Relaxed point defects in Mg5Tl2Te8 (I-4m2)

Each is one defect in a periodic cell, named by the atoms that it adds and removes. Nearby atoms may have rearranged, and its site needn't be the most stable one. Unless it was free, the lattice is the bulk crystal's, which may come from another functional.

One interstitial Ag atom (AgMg20Te32Tl8), relaxed in r2SCAN+rVV10 with the lattice free:
61
Lattice="-9.0684 -9.0684 0 -9.0684 9.0684 0 27.2052 0 -12.8265" pbc="T T T"
Mg 13.604 -4.535 -12.81
Ag 9.07 -0.001 -12.81
Mg 13.604 4.534 -12.81
Tl 13.738 -0.001 -12.557
Tl 22.539 -0.001 -12.557
Te 11.342 -4.56 -11.197
Te 15.866 -4.51 -11.197
Te 16.246 -0.001 -11.221
Te 20.031 -0.001 -11.221
Te 15.866 4.509 -11.197
Te 11.342 4.559 -11.197
Te 6.889 -0.001 -11.103
Te 11.251 -0.001 -11.103
Mg 11.388 -6.873 -9.581
Mg 15.82 -2.197 -9.581
Mg 15.82 2.196 -9.581
Mg 11.388 6.872 -9.581
Mg 6.735 -2.299 -9.54
Mg 11.405 -2.299 -9.54
Mg 6.735 2.298 -9.54
Mg 11.405 2.298 -9.54
Te 9.07 -6.795 -7.991
Te 9.07 -2.279 -7.997
Te 9.07 2.278 -7.997
Te 9.07 6.794 -7.991
Te 4.508 -2.594 -7.932
Te 13.632 -2.594 -7.932
Te 4.508 2.593 -7.932
Te 13.632 2.593 -7.932
Tl 4.547 -0.001 -6.734
Tl 13.593 -0.001 -6.734
Mg 0.002 -0.001 -6.393
Mg 9.07 -0.001 -6.401
Tl 0.002 -4.524 -6.06
Tl 0.002 4.523 -6.06
Te -2.592 -4.562 -4.862
Te 2.595 -4.562 -4.862
Te -2.592 4.561 -4.862
Te 2.595 4.561 -4.862
Te -6.793 -0.001 -4.804
Te -2.277 -0.001 -4.798
Te 2.281 -0.001 -4.798
Te 6.797 -0.001 -4.804
Mg -2.296 -2.336 -3.254
Mg 2.3 -2.336 -3.254
Mg -2.296 2.334 -3.254
Mg 2.3 2.334 -3.254
Mg -2.194 -6.751 -3.214
Mg -6.871 -2.319 -3.214
Mg -6.871 2.318 -3.214
Mg -2.194 6.749 -3.214
Te 0.002 -2.182 -1.691
Te 0.002 2.181 -1.691
Te -4.508 -6.797 -1.598
Te -4.557 -2.273 -1.598
Te -9.067 -1.893 -1.573
Te -9.067 1.892 -1.573
Te -4.557 2.272 -1.598
Te -4.508 6.796 -1.598
Tl -9.067 -4.401 -0.237
Tl -9.067 4.4 -0.237
